Relaxed structures from a DFT study of atomic I adsorbed on W(110)

They can include metastable forms and reference structures, such as a clean host or a free molecule. Learned potentials proposed many of the starting structures, and made any amorphous part.

A slab (IW64), relaxed in rev-vdW-DF2 with the first 32 atoms held:
65
Lattice="10.9878 0 0 -3.6626 10.3594 0 0 0 22.5" pbc="T T F"
W 0 0 6
W 2.747 0 6
W 5.494 0 6
W 8.241 0 6
W -0.916 2.59 6
W 1.831 2.59 6
W 4.578 2.59 6
W 7.325 2.59 6
W -1.831 5.18 6
W 0.916 5.18 6
W 3.663 5.18 6
W 6.41 5.18 6
W -2.747 7.769 6
W 0 7.769 6
W 2.747 7.769 6
W 5.494 7.769 6
W 0.916 1.295 8.243
W 3.663 1.295 8.243
W 6.41 1.295 8.243
W 9.156 1.295 8.243
W 0 3.885 8.243
W 2.747 3.885 8.243
W 5.494 3.885 8.243
W 8.241 3.885 8.243
W -0.916 6.475 8.243
W 1.831 6.475 8.243
W 4.578 6.475 8.243
W 7.325 6.475 8.243
W -1.831 9.064 8.243
W 0.916 9.064 8.243
W 3.663 9.064 8.243
W 6.41 9.064 8.243
W 2.745 0.001 10.497
W 5.49 0.004 10.492
W 8.241 0.002 10.482
W -0.91 2.586 10.49
W 1.836 2.585 10.498
W 4.591 2.597 10.474
W 7.329 2.59 10.487
W -1.83 5.177 10.487
W 0.914 5.179 10.482
W 3.661 5.181 10.491
W 6.41 5.179 10.492
W -0.005 7.772 10.492
W 2.743 7.772 10.489
W 5.492 7.771 10.491
W 8.238 7.755 10.474
W -3.656 10.356 10.498
W 2.748 3.9 12.645
W 6.396 9.059 12.645
W 0.86 1.334 12.691
W 3.697 1.301 12.676
W 6.41 1.291 12.655
W 9.154 1.288 12.659
W 0.006 3.89 12.659
W 5.496 3.883 12.651
W 8.244 3.883 12.654
W -0.912 6.475 12.655
W 1.829 6.472 12.66
W 4.582 6.472 12.66
W 7.327 6.473 12.651
W -1.825 9.03 12.676
W 0.957 9.035 12.661
W 3.665 9.068 12.66
I 2.236 0.361 14.967

A slab (IW64), relaxed in rev-vdW-DF2 with the first 32 atoms held:
65
Lattice="10.9878 0 0 -3.6626 10.3594 0 0 0 22.5" pbc="T T F"
W 0 0 6
W 2.747 0 6
W 5.494 0 6
W 8.241 0 6
W -0.916 2.59 6
W 1.831 2.59 6
W 4.578 2.59 6
W 7.325 2.59 6
W -1.831 5.18 6
W 0.916 5.18 6
W 3.663 5.18 6
W 6.41 5.18 6
W -2.747 7.769 6
W 0 7.769 6
W 2.747 7.769 6
W 5.494 7.769 6
W 0.916 1.295 8.243
W 3.663 1.295 8.243
W 6.41 1.295 8.243
W 9.156 1.295 8.243
W 0 3.885 8.243
W 2.747 3.885 8.243
W 5.494 3.885 8.243
W 8.241 3.885 8.243
W -0.916 6.475 8.243
W 1.831 6.475 8.243
W 4.578 6.475 8.243
W 7.325 6.475 8.243
W -1.831 9.064 8.243
W 0.916 9.064 8.243
W 3.663 9.064 8.243
W 6.41 9.064 8.243
W 8.244 0.014 10.474
W -0.916 2.59 10.492
W 1.833 2.588 10.491
W 4.58 2.591 10.482
W 7.324 2.592 10.487
W 0.903 5.172 10.474
W 3.658 5.184 10.498
W 6.404 5.183 10.49
W 9.153 5.18 10.487
W -2.747 7.768 10.482
W 0.004 7.765 10.492
W 2.749 7.768 10.498
W 5.488 7.772 10.498
W -3.66 10.358 10.491
W -0.912 10.356 10.489
W 1.837 10.357 10.492
W 2.747 3.869 12.645
W 6.424 9.07 12.645
W 0.912 1.298 12.661
W 3.666 1.298 12.66
W 6.406 1.294 12.655
W 9.155 1.296 12.652
W -0.001 3.886 12.652
W 5.488 3.879 12.659
W 8.238 3.886 12.655
W 4.634 6.435 12.692
W -0.916 6.478 12.655
W 1.797 6.468 12.676
W 7.329 6.482 12.659
W -1.833 9.06 12.66
W 0.874 9.094 12.66
W 3.657 9.099 12.676
I 3.258 7.407 14.97
